Relaxed structures from a DFT study of Ru substituting for Al at the asymmetric 52.2° grain boundary (3 -4 0)/(2 -11 10) (Σ75) in CsCl-type RuAl

They can include metastable forms and reference structures, such as a clean host or a free molecule. Learned potentials proposed many of the starting structures, and made any amorphous part.

The guest in the perfect crystal (Al71Ru73), relaxed in r2SCAN:
144
Lattice="13.3405 0 0 -6.6703 11.9321 0 -2.6681 5.9661 12.0065" pbc="T T T"
Ru 0.013 0.003 0.001
Ru 0.013 2.986 0.001
Ru 0.011 5.976 0
Ru 6.683 8.943 0.001
Al 4.667 1.493 0.668
Al 11.357 1.493 0.663
Al -1.97 4.498 0.66
Al 4.658 4.486 0.664
Al -1.996 7.461 0.671
Al 4.675 7.458 0.67
Al -2.011 10.432 0.665
Al 4.701 10.423 0.659
Ru 2.678 2.987 1.345
Ru 9.35 2.991 1.334
Ru 2.664 5.976 1.333
Ru 9.346 5.953 1.334
Ru -4.006 8.944 1.332
Ru 2.677 8.966 1.335
Ru -3.991 11.931 1.346
Ru 2.681 11.929 1.334
Al 0.669 1.493 2.003
Ru 7.339 1.495 2.002
Al 0.669 4.479 2.003
Al 7.336 4.478 2.003
Al 7.338 7.448 2.004
Al 0.669 7.471 2.002
Al 0.67 10.442 2.002
Al 7.339 10.44 2.003
Ru -1.342 2.988 2.659
Ru 5.327 2.99 2.673
Ru -1.326 5.976 2.674
Ru 5.33 5.954 2.671
Ru 5.343 8.943 2.673
Ru -1.339 8.965 2.671
Ru -1.342 11.928 2.672
Ru 5.33 11.932 2.661
Al 3.306 4.496 3.347
Al 10.019 4.488 3.341
Al -3.338 7.458 3.334
Al 3.332 7.462 3.336
Al -3.363 10.422 3.345
Al 3.349 10.433 3.342
Al -3.349 13.425 3.342
Al 3.341 13.425 3.339
Ru 1.325 2.984 4.004
Ru 8.009 2.993 4.01
Ru 1.324 5.976 4.005
Ru 8.009 5.953 4.008
Ru 7.997 8.943 4.006
Ru 1.337 8.967 4.008
Ru -5.345 11.933 4.005
Ru 1.34 11.93 4.01
Al -0.672 4.472 4.671
Al 6 4.487 4.68
Al 6.005 7.448 4.67
Al -0.666 7.471 4.67
Al -0.67 10.434 4.679
Al 5.998 10.445 4.671
Al -0.666 13.425 4.672
Al 5.996 13.426 4.67
Ru 4.006 2.988 5.325
Ru 10.659 2.99 5.337
Ru -2.662 5.975 5.339
Ru 4 5.973 5.343
Ru -2.671 8.947 5.342
Ru 4.009 8.944 5.34
Ru -2.664 11.929 5.326
Ru 3.99 11.932 5.337
Al 2 4.477 5.999
Al 8.681 4.498 6.034
Al 2 7.462 6.004
Al 8.67 7.456 6.009
Al -4.67 10.441 6.004
Al 2.011 10.423 6.029
Al -4.666 13.422 5.996
Al 2.003 13.429 6.015
Ru 0 5.969 6.671
Ru 6.668 5.972 6.68
Ru -0.002 8.948 6.678
Ru 6.67 8.95 6.672
Ru 0.009 11.93 6.661
Ru 6.67 11.934 6.671
Ru -6.67 14.916 6.67
Ru 0.008 14.922 6.661
Al -2 4.478 7.341
Al 4.671 4.473 7.337
Al -1.998 7.459 7.343
Al 4.673 7.459 7.348
Al -1.998 10.446 7.339
Al 4.669 10.441 7.339
Al -1.997 13.422 7.334
Al 4.671 13.43 7.333
Ru 2.667 5.966 8
Ru 9.342 5.976 8.019
Ru 2.669 8.944 8.009
Ru -4.001 8.952 8.009
Ru -4.001 11.933 8.004
Ru 2.67 11.941 8.003
Ru -4.003 14.91 7.993
Ru 2.672 14.919 8.012
Al 0.668 4.475 8.672
Al 7.339 4.479 8.675
Al 0.669 7.456 8.679
Al 7.336 7.463 8.678
Al 0.67 10.444 8.673
Al 7.337 10.439 8.674
Al -6.003 13.426 8.67
Al 0.666 13.426 8.664
Ru -1.332 5.969 9.342
Ru -1.33 8.951 9.342
Ru -1.331 11.935 9.34
Ru 5.341 11.938 9.334
Ru -1.329 14.913 9.332
Ru 5.339 14.916 9.342
Ru 5.331 5.963 9.351
Ru 5.33 8.955 9.352
Al -3.335 7.463 10.016
Al 3.336 7.455 9.998
Al -3.332 10.444 10.009
Al 3.328 10.463 9.982
Al -3.331 13.429 10.003
Al 3.339 13.423 10.009
Al -3.342 16.387 9.979
Al 3.339 16.408 10.013
Ru 1.35 5.963 10.676
Ru 8.003 5.965 10.686
Ru 1.35 8.953 10.676
Ru 8.003 8.955 10.687
Ru -5.33 11.938 10.67
Ru 1.33 11.941 10.672
Ru -5.339 14.91 10.674
Ru 1.339 14.913 10.669
Al -0.656 7.459 11.343
Al 6.005 7.458 11.34
Al -0.658 10.44 11.342
Al 6.009 10.452 11.332
Al -0.665 13.437 11.342
Al 6.005 13.414 11.342
Al -7.329 16.413 11.341
Al -0.661 16.398 11.333
Ru 3.999 8.956 12.002
Ru 4.002 11.919 12.003
Ru -2.67 14.932 12.004
Ru -2.67 17.893 12.003
